Relaxed crystal structures

Rb2LiVBr6 (C2/m), relaxed in r2SCAN+rVV10:
{"group": "C2/m", "cell": {"a": 12.659, "b": 7.317, "c": 6.297, "beta": 93.28}, "sites": [["Rb", "4i", 0.3304, 0, 0.2603], ["Li", "2a", 0, 0, 0], ["V", "2c", 0, 0, 0.5], ["Br", "4i", 0.1642, 0, 0.7566], ["Br", "8j", 0.081, 0.2453, 0.2745]]}

Li2VCl4 (Imma), relaxed in r2SCAN+rVV10:
{"group": "Imma", "cell": {"a": 7.235, "b": 7.239, "c": 10.421}, "sites": [["V", "4a", 0, 0, 0], ["Li", "4d", 0.25, 0.25, 0.75], ["Li", "4e", 0, 0.25, 0.3613], ["Cl", "8h", 0, 0.9869, 0.2366], ["Cl", "8i", 0.2383, 0.25, 0.9976]]}

LiMnS2 (I-42d), relaxed in r2SCAN+rVV10:
{"group": "I-42d", "cell": {"a": 6.049, "c": 8.23}, "sites": [["Mn", "4a", 0, 0, 0], ["Li", "4b", 0, 0, 0.5], ["S", "8d", 0.2259, 0.25, 0.125]]}

LiMnS2 (I41/amd), relaxed in r2SCAN+rVV10:
{"group": "I4_1/amd", "origin": 2, "cell": {"a": 6.97, "c": 10.552}, "sites": [["Mn", "8d", 0, 0, 0.5], ["Li", "8c", 0, 0, 0], ["S", "16h", 0, 0.4788, 0.2459]]}

LiMnSe2 (P3m1), relaxed in r2SCAN+rVV10:
{"group": "P3m1", "cell": {"a": 3.967, "c": 6.916}, "sites": [["Mn", "1b", "1/3", "2/3", 0], ["Se", "1b", "1/3", "2/3", 0.3385], ["Se", "1c", "2/3", "1/3", 0.8555], ["Li", "1c", "2/3", "1/3", 0.4838]]}

LiCrVSe3 (R-3), relaxed in r2SCAN+rVV10:
{"group": "R-3", "cell": {"a": 6.372, "c": 18.331}, "sites": [["V", "3a", 0, 0, 0], ["V", "3b", 0, 0, 0.5], ["Cr", "6c", 0, 0, 0.3328], ["Li", "6c", 0, 0, 0.1645], ["Se", "18f", 0.3253, 0.9896, 0.2546]]}

LiCrVTe3 (R-3), relaxed in r2SCAN+rVV10:
{"group": "R-3", "cell": {"a": 7.014, "c": 19.341}, "sites": [["V", "3a", 0, 0, 0], ["V", "3b", 0, 0, 0.5], ["Cr", "6c", 0, 0, 0.3282], ["Li", "6c", 0, 0, 0.1657], ["Te", "18f", 0.3334, 0.9903, 0.2548]]}

LiCrVTe3 (R3c), relaxed in r2SCAN+rVV10:
{"group": "R3c", "cell": {"a": 6.994, "c": 19.172}, "sites": [["Li", "6a", 0, 0, 0], ["Cr", "6a", 0, 0, 0.1581], ["V", "6a", 0, 0, 0.3435], ["Te", "18b", 0.3118, -0.0026, 0.2506]]}

LiCrVTe3 (P-31m), relaxed in r2SCAN+rVV10:
{"group": "P-31m", "cell": {"a": 7.051, "c": 6.279}, "sites": [["V", "1a", 0, 0, 0], ["V", "1b", 0, 0, 0.5], ["Cr", "2c", "1/3", "2/3", 0], ["Li", "2d", "1/3", "2/3", 0.5], ["Te", "6k", 0.3354, 0, 0.2373]]}
